Relaxed structures from a DFT study of SiH2CH3 adsorbed on Si-terminated NiSi2(111)

They can include metastable forms and reference structures, such as a clean host or a free molecule. Learned potentials proposed many of the starting structures, and made any amorphous part.

A slab (CH5Ni36Si73), relaxed in rev-vdW-DF2 with the first 54 atoms held:
115
Lattice="11.5344 0 0 -5.7672 9.9891 0 0 0 27.5" pbc="T T F"
Si 0 2.22 6
Si 3.845 2.22 6
Si 7.69 2.22 6
Si -1.922 5.55 6
Si 1.922 5.55 6
Si 5.767 5.55 6
Si -3.845 8.879 6
Si 0 8.879 6
Si 3.845 8.879 6
Ni 1.922 1.11 6.785
Ni 5.767 1.11 6.785
Ni 9.612 1.11 6.785
Ni 0 4.44 6.785
Ni 3.845 4.44 6.785
Ni 7.69 4.44 6.785
Ni -1.922 7.769 6.785
Ni 1.922 7.769 6.785
Ni 5.767 7.769 6.785
Si 0 0 7.57
Si 3.845 0 7.57
Si 7.69 0 7.57
Si -1.922 3.33 7.57
Si 1.922 3.33 7.57
Si 5.767 3.33 7.57
Si -3.845 6.659 7.57
Si 0 6.659 7.57
Si 3.845 6.659 7.57
Si 1.922 1.11 9.139
Si 5.767 1.11 9.139
Si 9.612 1.11 9.139
Si 0 4.44 9.139
Si 3.845 4.44 9.139
Si 7.69 4.44 9.139
Si -1.922 7.769 9.139
Si 1.922 7.769 9.139
Si 5.767 7.769 9.139
Ni 0 0 9.924
Ni 3.845 0 9.924
Ni 7.69 0 9.924
Ni -1.922 3.33 9.924
Ni 1.922 3.33 9.924
Ni 5.767 3.33 9.924
Ni -3.845 6.659 9.924
Ni 0 6.659 9.924
Ni 3.845 6.659 9.924
Si 0 2.22 10.709
Si 3.845 2.22 10.709
Si 7.69 2.22 10.709
Si -1.922 5.55 10.709
Si 1.922 5.55 10.709
Si 5.767 5.55 10.709
Si -3.845 8.879 10.709
Si 0 8.879 10.709
Si 3.845 8.879 10.709
Si -1.891 3.31 12.274
Si 1.956 3.309 12.262
Si 5.803 3.31 12.274
Si -3.811 6.64 12.276
Si 0.033 6.642 12.274
Si 3.878 6.641 12.273
Si -5.735 9.969 12.274
Si -1.888 9.968 12.274
Si 1.956 9.97 12.277
Ni 0.042 2.203 13.056
Ni 3.875 2.202 13.055
Ni 7.726 2.197 13.07
Ni -1.882 5.527 13.06
Ni 1.958 5.519 13.053
Ni 5.799 5.527 13.061
Ni -3.809 8.864 13.062
Ni 0.038 8.859 13.07
Ni 3.88 8.859 13.07
Si 5.799 1.092 13.834
Si 9.657 1.091 13.835
Si 1.961 7.737 13.83
Si 1.961 1.089 13.854
Si 0.039 4.417 13.853
Si 3.882 4.417 13.853
Si 7.728 4.423 13.852
Si -1.888 7.745 13.854
Si 5.809 7.746 13.853
Si 0.058 2.189 15.433
Si 3.898 2.189 15.433
Si -1.861 5.518 15.446
Si 1.979 5.512 15.43
Si 5.819 5.517 15.445
Si -3.788 8.853 15.446
Si 7.747 2.195 15.465
Si 0.055 8.846 15.465
Si 3.904 8.846 15.463
Ni 5.809 1.088 16.121
Ni 9.683 1.087 16.122
Ni 1.98 7.715 16.114
Ni 1.979 1.081 16.164
Ni 0.059 4.406 16.161
Ni 3.898 4.406 16.161
Ni 7.747 4.419 16.16
Ni -1.871 7.735 16.162
Ni 5.83 7.735 16.16
Si -1.865 3.29 16.891
Si 1.978 3.299 16.868
Si 5.821 3.291 16.891
Si -3.789 6.63 16.877
Si 0.066 6.631 16.894
Si 3.89 6.63 16.893
Si -5.72 9.965 16.893
Si -1.858 9.965 16.895
Si 1.979 9.953 16.878
Si 1.966 9.822 19.222
H 0.741 9.041 19.595
H 3.18 9.028 19.604
H 6.855 2.105 19.751
H 8.637 2.094 19.755
C 7.742 1.523 20.044
H 7.739 1.416 21.139

A slab (CH5Ni36Si73), relaxed in rev-vdW-DF2 with the first 54 atoms held:
115
Lattice="11.5344 0 0 -5.7672 9.9891 0 0 0 27.5" pbc="T T F"
Si 0 2.22 6
Si 3.845 2.22 6
Si 7.69 2.22 6
Si -1.922 5.55 6
Si 1.922 5.55 6
Si 5.767 5.55 6
Si -3.845 8.879 6
Si 0 8.879 6
Si 3.845 8.879 6
Ni 1.922 1.11 6.785
Ni 5.767 1.11 6.785
Ni 9.612 1.11 6.785
Ni 0 4.44 6.785
Ni 3.845 4.44 6.785
Ni 7.69 4.44 6.785
Ni -1.922 7.769 6.785
Ni 1.922 7.769 6.785
Ni 5.767 7.769 6.785
Si 0 0 7.57
Si 3.845 0 7.57
Si 7.69 0 7.57
Si -1.922 3.33 7.57
Si 1.922 3.33 7.57
Si 5.767 3.33 7.57
Si -3.845 6.659 7.57
Si 0 6.659 7.57
Si 3.845 6.659 7.57
Si 1.922 1.11 9.139
Si 5.767 1.11 9.139
Si 9.612 1.11 9.139
Si 0 4.44 9.139
Si 3.845 4.44 9.139
Si 7.69 4.44 9.139
Si -1.922 7.769 9.139
Si 1.922 7.769 9.139
Si 5.767 7.769 9.139
Ni 0 0 9.924
Ni 3.845 0 9.924
Ni 7.69 0 9.924
Ni -1.922 3.33 9.924
Ni 1.922 3.33 9.924
Ni 5.767 3.33 9.924
Ni -3.845 6.659 9.924
Ni 0 6.659 9.924
Ni 3.845 6.659 9.924
Si 0 2.22 10.709
Si 3.845 2.22 10.709
Si 7.69 2.22 10.709
Si -1.922 5.55 10.709
Si 1.922 5.55 10.709
Si 5.767 5.55 10.709
Si -3.845 8.879 10.709
Si 0 8.879 10.709
Si 3.845 8.879 10.709
Si -1.889 3.315 12.267
Si 1.958 3.312 12.271
Si 5.798 3.312 12.27
Si -3.816 6.639 12.276
Si 0.039 6.638 12.277
Si 3.878 6.637 12.271
Si -5.733 9.969 12.266
Si -1.89 9.975 12.276
Si 1.953 9.969 12.267
Ni 0.032 2.198 13.053
Ni 3.881 2.209 13.078
Ni 7.729 2.198 13.054
Ni -1.887 5.531 13.065
Ni 1.968 5.523 13.079
Ni 5.795 5.523 13.079
Ni -3.809 8.86 13.064
Ni 0.034 8.859 13.065
Ni 3.879 8.861 13.052
Si 1.958 1.09 13.844
Si 5.808 1.09 13.845
Si 9.651 1.087 13.843
Si 0.038 4.416 13.847
Si 7.729 4.416 13.845
Si 1.962 7.749 13.846
Si 5.803 7.749 13.844
Si 3.884 4.416 13.912
Si -1.885 7.749 13.856
Si 0.04 2.183 15.42
Si 7.762 2.18 15.42
Si -1.868 5.522 15.447
Si -3.789 8.846 15.444
Si 0.054 8.847 15.446
Si 3.899 8.863 15.419
Si 3.898 2.192 15.455
Si 1.988 5.51 15.458
Si 5.814 5.513 15.455
Ni 1.973 1.082 16.145
Ni 5.827 1.084 16.147
Ni 0.056 4.408 16.149
Ni 7.743 4.405 16.147
Ni 1.981 7.735 16.147
Ni 5.819 7.736 16.145
Ni 9.669 1.077 16.156
Ni -1.867 7.739 16.161
Ni 3.903 4.395 16.312
Si -1.868 3.299 16.882
Si 1.928 3.275 16.886
Si 5.869 3.276 16.877
Si -3.789 6.63 16.905
Si 0.052 6.631 16.905
Si 3.9 6.68 16.884
Si -5.711 9.956 16.88
Si -1.868 9.954 16.9
Si 1.977 9.957 16.883
Si 3.913 4.45 18.72
H 2.701 5.223 19.172
H 5.11 5.248 19.173
H 3.075 2.189 19.49
H 4.855 2.264 19.568
C 3.931 2.838 19.723
H 3.872 3.122 20.785
